Relaxed structures: P6/mmm TaB2(10-12) on Fm-3m Cu(111)

3 cells of TaB2(10-12) on 10 of Cu(111), with [4-2-2-3] along [2-31]; the film is strained by −0.4% and −4.6% in the plane and +1.2% along its normal. The learned potential PET-MAD placed the film on the substrate, for up to three pairs of terminations. DFT then relaxed up to 6 Å on each side of the interface, with the rest of the substrate held and the rest of the film rigid, and the same atoms of each slab alone.

The interface (48 B, 60 Cu and 24 Ta atoms), relaxed in r2SCAN+rVV10:
132
Lattice="-1.262 6.5574 0 -7.5718 -4.3716 0 0 0 35.84" pbc="T T F"
Cu -7.571 -1.462 6.598
Cu -5.047 -1.462 6.598
Cu -6.309 0.724 6.598
Cu -3.785 0.724 6.598
Cu -1.261 0.724 6.598
Cu -7.571 2.909 6.598
Cu -5.047 2.909 6.598
Cu -2.523 2.909 6.598
Cu -3.785 5.095 6.598
Cu -1.261 5.095 6.598
Cu -7.572 -2.92 8.626
Cu -6.31 -0.734 8.626
Cu -3.786 -0.734 8.626
Cu -7.572 1.452 8.626
Cu -5.048 1.452 8.626
Cu -2.524 1.452 8.626
Cu -6.31 3.638 8.626
Cu -3.786 3.638 8.626
Cu -1.262 3.638 8.626
Cu -2.524 5.823 8.626
Cu -7.567 -4.369 10.658
Cu -6.305 -2.184 10.658
Cu -3.781 -2.184 10.658
Cu -7.567 0.002 10.658
Cu -5.043 0.002 10.658
Cu -2.519 0.002 10.658
Cu -6.305 2.188 10.658
Cu -3.781 2.188 10.658
Cu -1.257 2.188 10.658
Cu -2.519 4.374 10.658
Cu -7.569 -1.47 12.637
Cu -5 -1.472 12.677
Cu -2.491 -1.423 12.711
Cu -3.779 0.749 12.747
Cu -6.289 0.756 12.687
Cu -5.087 2.937 12.722
Cu -2.587 2.902 12.652
Cu -1.241 5.16 12.675
Cu -6.324 -3.596 12.807
Cu -1.272 0.778 12.805
Cu -1.322 3.601 14.494
Cu -6.279 -0.798 14.556
Cu -3.786 -0.717 14.732
Cu -3.84 3.679 14.71
Cu -7.47 1.434 14.766
Cu -4.999 1.555 14.78
Cu -2.439 5.826 14.785
Cu -7.566 -2.891 15.008
Cu -5.074 -2.921 14.997
Cu -2.522 1.537 14.964
Cu -7.676 -0.423 16.398
Cu -5.285 0.064 16.555
Cu -2.457 3.877 16.631
Cu -2.519 -0.158 16.71
Cu -8.578 1.899 16.888
Cu -4.872 4.237 16.937
Cu -6.197 -2.194 17.281
Cu -1.118 1.733 17.286
Cu -6.182 2.235 17.326
Cu -3.7 1.872 17.423
Ta -7.211 0.228 18.733
Ta -2.592 5.369 18.742
Ta -4.261 -0.462 18.757
B -4.836 -2.703 18.962
B -3.157 3.176 18.979
B -7.795 -1.95 19.064
B -6.13 -1.645 19.478
B -1.515 3.475 19.47
B -4.458 4.203 19.457
Ta -6.762 -3.799 20.032
Ta -2.144 1.323 20.061
Ta -5.08 2.048 20.059
B -2.799 -0.912 20.502
B -5.736 -0.184 20.502
B -1.111 4.916 20.501
B -1.106 -0.558 20.968
B -4.052 0.169 20.976
B -6.997 0.892 20.961
Ta -4.687 -2.04 21.442
Ta -3.002 3.794 21.449
Ta -7.628 -1.313 21.45
B -0.691 0.859 21.9
B -3.637 1.592 21.904
B -6.588 2.317 21.896
B -6.589 -3.187 22.388
B -1.961 1.914 22.393
B -4.909 2.643 22.393
Ta -2.599 -0.286 22.857
Ta -5.542 0.442 22.857
Ta -8.483 1.169 22.856
B -6.189 -1.776 23.331
B -1.562 3.327 23.33
B -4.508 4.054 23.33
B -4.509 -1.445 23.805
B -7.453 -0.717 23.808
B -2.828 4.383 23.807
Ta -0.533 1.45 24.299
Ta -3.477 2.179 24.299
Ta -6.422 2.907 24.299
B -4.113 -0.047 24.755
B -7.058 0.681 24.755
B -2.431 5.782 24.755
B -2.438 0.289 25.223
B -5.383 1.017 25.223
B -8.328 1.746 25.223
Ta -6.019 -1.187 25.726
Ta -1.392 3.913 25.726
Ta -4.337 4.642 25.726
B -6.657 -3.403 26.169
B -2.029 1.698 26.169
B -4.974 2.426 26.169
B -7.918 -2.316 26.64
B -3.29 2.784 26.64
B -6.235 3.513 26.64
Ta -0.99 -0.194 27.075
Ta -3.934 0.535 27.075
Ta -6.879 1.263 27.075
B -4.572 -1.641 27.729
B -7.516 -0.912 27.729
B -2.889 4.188 27.729
B -2.909 -1.321 28.209
B -5.853 -0.593 28.209
B -1.226 4.507 28.209
Ta -6.5 -2.861 28.444
Ta -1.873 2.239 28.444
Ta -4.817 2.968 28.444
B -2.462 0.099 29.06
B -5.406 0.828 29.06
B -8.351 1.557 29.06
B -0.783 0.483 29.311
B -3.728 1.212 29.311
B -6.672 1.941 29.311

The strained slab of P6/mmm TaB2(10-12) alone (48 B and 24 Ta atoms), relaxed in r2SCAN+rVV10:
72
Lattice="-1.262 6.5574 0 -7.5718 -4.3716 0 0 0 24" pbc="T T F"
Ta -4.259 -0.502 6.732
Ta -7.203 0.227 6.732
Ta -2.576 5.327 6.732
B -4.864 -2.747 7.057
B -7.809 -2.018 7.057
B -6.164 -1.736 7.095
B -3.181 3.082 7.057
B -1.537 3.364 7.095
B -4.482 4.093 7.095
Ta -6.753 -3.813 8.024
Ta -2.125 1.287 8.024
Ta -5.07 2.016 8.024
B -2.786 -0.957 8.444
B -5.731 -0.228 8.444
B -1.104 4.872 8.444
B -1.093 -0.591 8.932
B -4.037 0.137 8.932
B -6.982 0.866 8.932
Ta -4.671 -2.058 9.421
Ta -7.615 -1.33 9.421
Ta -2.988 3.77 9.421
B -0.681 0.835 9.868
B -3.626 1.564 9.868
B -6.57 2.292 9.868
B -6.573 -3.201 10.34
B -1.946 1.899 10.34
B -4.891 2.627 10.34
Ta -2.582 -0.309 10.811
Ta -5.527 0.42 10.811
Ta -8.471 1.149 10.811
B -6.174 -1.79 11.284
B -1.547 3.31 11.284
B -4.492 4.039 11.284
B -4.497 -1.465 11.773
B -7.441 -0.737 11.773
B -2.814 4.363 11.773
Ta -0.52 1.43 12.256
Ta -3.464 2.158 12.256
Ta -6.409 2.887 12.256
B -4.101 -0.068 12.712
B -7.045 0.661 12.712
B -2.418 5.761 12.712
B -2.426 0.268 13.18
B -5.37 0.997 13.18
B -8.315 1.725 13.18
Ta -6.006 -1.208 13.682
Ta -1.379 3.893 13.682
Ta -4.324 4.621 13.682
B -6.644 -3.423 14.126
B -2.017 1.677 14.126
B -4.961 2.405 14.126
B -7.905 -2.337 14.597
B -3.278 2.764 14.597
B -6.222 3.492 14.597
Ta -0.977 -0.215 15.032
Ta -3.921 0.514 15.032
Ta -6.866 1.243 15.032
B -4.559 -1.661 15.686
B -7.503 -0.933 15.686
B -2.876 4.168 15.686
B -2.896 -1.342 16.166
B -5.84 -0.613 16.166
B -1.213 4.487 16.166
Ta -6.487 -2.881 16.401
Ta -1.86 2.219 16.401
Ta -4.805 2.947 16.401
B -2.449 0.079 17.017
B -5.393 0.807 17.017
B -8.338 1.536 17.017
B -0.77 0.463 17.268
B -3.715 1.191 17.268
B -6.659 1.92 17.268

The interface (48 B, 60 Cu and 24 Ta atoms), relaxed in r2SCAN+rVV10:
132
Lattice="-1.262 6.5574 0 -7.5718 -4.3716 0 0 0 35.84" pbc="T T F"
Cu -7.571 -1.462 6.78
Cu -5.047 -1.462 6.78
Cu -6.309 0.724 6.78
Cu -3.785 0.724 6.78
Cu -1.261 0.724 6.78
Cu -7.571 2.909 6.78
Cu -5.047 2.909 6.78
Cu -2.523 2.909 6.78
Cu -3.785 5.095 6.78
Cu -1.261 5.095 6.78
Cu -7.572 -2.92 8.807
Cu -6.31 -0.734 8.807
Cu -3.786 -0.734 8.807
Cu -7.572 1.452 8.807
Cu -5.048 1.452 8.807
Cu -2.524 1.452 8.807
Cu -6.31 3.638 8.807
Cu -3.786 3.638 8.807
Cu -1.262 3.638 8.807
Cu -2.524 5.823 8.807
Cu -7.567 -4.369 10.84
Cu -6.305 -2.184 10.84
Cu -3.781 -2.184 10.84
Cu -7.567 0.002 10.84
Cu -5.043 0.002 10.84
Cu -2.519 0.002 10.84
Cu -6.305 2.188 10.84
Cu -3.781 2.188 10.84
Cu -1.257 2.188 10.84
Cu -2.519 4.374 10.84
Cu -6.306 -3.626 12.893
Cu -7.576 -1.443 12.914
Cu -5.069 -1.447 12.921
Cu -2.535 -1.446 12.88
Cu -6.318 0.721 12.883
Cu -3.787 0.725 12.866
Cu -1.244 0.739 12.858
Cu -5.067 2.933 12.891
Cu -2.535 2.927 12.889
Cu -1.26 5.097 12.869
Cu -7.577 -2.883 14.941
Cu -5.042 1.428 14.863
Cu -2.5 1.428 14.862
Cu -7.579 1.466 14.9
Cu -3.831 3.666 14.931
Cu -2.508 5.82 14.873
Cu -5.083 -2.88 15.014
Cu -3.816 -0.759 14.951
Cu -6.352 -0.72 15.049
Cu -1.295 3.647 14.968
Cu -3.739 2.174 16.804
Cu -2.521 -0.15 16.881
Cu -0.036 0.035 16.915
Cu -6.217 2.111 16.866
Cu -1.321 2.211 17.014
Cu -2.57 4.332 17.004
Cu -5.009 -0.093 17.052
Cu -7.663 0.081 17.073
Cu -6.425 -2.111 17.233
Cu -5.11 4.283 17.293
B -1.528 0.695 18.495
B -4.5 1.403 18.497
B -7.434 2.143 18.499
B -7.439 -3.291 18.828
B -2.809 1.815 18.777
B -5.754 2.548 18.859
Ta -3.415 -0.436 19.439
Ta -6.353 0.29 19.436
Ta -1.723 5.389 19.429
B -6.982 -1.911 19.735
B -5.304 3.934 19.718
B -2.367 3.186 19.755
B -0.704 3.494 20.226
B -3.643 4.228 20.233
B -5.332 -1.603 20.253
Ta -1.333 1.312 20.78
Ta -4.286 2.043 20.779
Ta -7.229 2.764 20.791
B -1.974 -0.918 21.235
B -4.922 -0.187 21.239
B -7.869 0.535 21.238
B -3.237 0.169 21.707
B -6.186 0.891 21.714
B -1.556 5.992 21.709
Ta -3.875 -2.041 22.223
Ta -6.821 -1.315 22.228
Ta -2.198 3.783 22.22
B -7.466 -3.525 22.669
B -2.838 1.575 22.672
B -5.779 2.306 22.667
B -5.782 -3.19 23.157
B -1.155 1.91 23.155
B -4.099 2.639 23.156
Ta -1.792 -0.297 23.602
Ta -4.737 0.434 23.603
Ta -7.682 1.161 23.602
B -5.387 -1.779 24.102
B -0.76 3.321 24.102
B -3.704 4.05 24.102
B -3.716 -1.457 24.575
B -6.66 -0.728 24.575
B -2.033 4.372 24.575
Ta -7.297 -2.94 25.067
Ta -2.67 2.16 25.067
Ta -5.615 2.889 25.067
B -3.308 -0.06 25.508
B -6.252 0.669 25.508
B -1.625 5.769 25.508
B -1.63 0.285 25.977
B -4.574 1.013 25.977
B -7.519 1.742 25.977
Ta -5.21 -1.201 26.451
Ta -8.154 -0.473 26.451
Ta -3.527 4.627 26.451
B -1.216 1.697 26.936
B -4.16 2.425 26.936
B -7.105 3.154 26.936
B -7.097 -2.313 27.41
B -2.47 2.787 27.41
B -5.414 3.516 27.41
Ta -3.134 0.53 27.812
Ta -6.079 1.258 27.812
Ta -1.452 6.359 27.812
B -3.738 -1.591 28.604
B -6.683 -0.862 28.604
B -2.055 4.238 28.604
B -5.034 -0.555 28.789
B -7.979 0.173 28.789
B -3.351 5.274 28.789
Ta -5.633 -2.813 29.142
Ta -1.006 2.287 29.142
Ta -3.95 3.016 29.142

The strained slab of P6/mmm TaB2(10-12) alone (48 B and 24 Ta atoms), relaxed in r2SCAN+rVV10:
72
Lattice="-1.262 6.5574 0 -7.5718 -4.3716 0 0 0 24" pbc="T T F"
B -1.547 0.628 6.685
B -4.491 1.357 6.685
B -7.436 2.085 6.685
B -7.443 -3.372 6.937
B -2.816 1.728 6.937
B -5.76 2.457 6.937
Ta -3.409 -0.427 7.569
Ta -6.354 0.301 7.569
Ta -1.727 5.402 7.569
B -7.007 -1.962 7.819
B -2.379 3.138 7.819
B -5.324 3.867 7.819
B -5.343 -1.643 8.31
B -0.716 3.457 8.31
B -3.66 4.185 8.31
Ta -1.342 1.285 8.952
Ta -4.287 2.014 8.952
Ta -7.232 2.742 8.952
B -1.986 -0.963 9.352
B -4.931 -0.234 9.352
B -7.875 0.495 9.352
B -3.244 0.131 9.827
B -6.189 0.86 9.827
B -1.562 5.96 9.827
Ta -3.887 -2.072 10.338
Ta -6.831 -1.343 10.338
Ta -2.204 3.757 10.338
B -7.471 -3.558 10.801
B -2.843 1.542 10.801
B -5.788 2.271 10.801
B -5.788 -3.223 11.288
B -1.161 1.878 11.288
B -4.105 2.606 11.288
Ta -1.794 -0.331 11.72
Ta -4.738 0.398 11.72
Ta -7.683 1.127 11.72
B -5.393 -1.811 12.225
B -0.765 3.289 12.225
B -3.71 4.018 12.225
B -3.721 -1.489 12.698
B -6.666 -0.761 12.698
B -2.039 4.34 12.698
Ta -7.303 -2.972 13.191
Ta -2.676 2.128 13.191
Ta -5.62 2.856 13.191
B -3.313 -0.092 13.632
B -6.258 0.637 13.632
B -1.631 5.737 13.632
B -1.635 0.252 14.101
B -4.58 0.981 14.101
B -7.524 1.71 14.101
Ta -5.215 -1.234 14.575
Ta -8.16 -0.505 14.575
Ta -3.532 4.595 14.575
B -1.221 1.665 15.06
B -4.166 2.393 15.06
B -7.111 3.122 15.06
B -7.102 -2.345 15.533
B -2.475 2.755 15.533
B -5.42 3.483 15.533
Ta -3.14 0.498 15.935
Ta -6.084 1.226 15.935
Ta -1.457 6.326 15.935
B -3.744 -1.623 16.727
B -6.688 -0.894 16.727
B -2.061 4.206 16.727
B -5.039 -0.587 16.913
B -7.984 0.141 16.913
B -3.357 5.241 16.913
Ta -5.639 -2.845 17.266
Ta -1.011 2.255 17.266
Ta -3.956 2.984 17.266
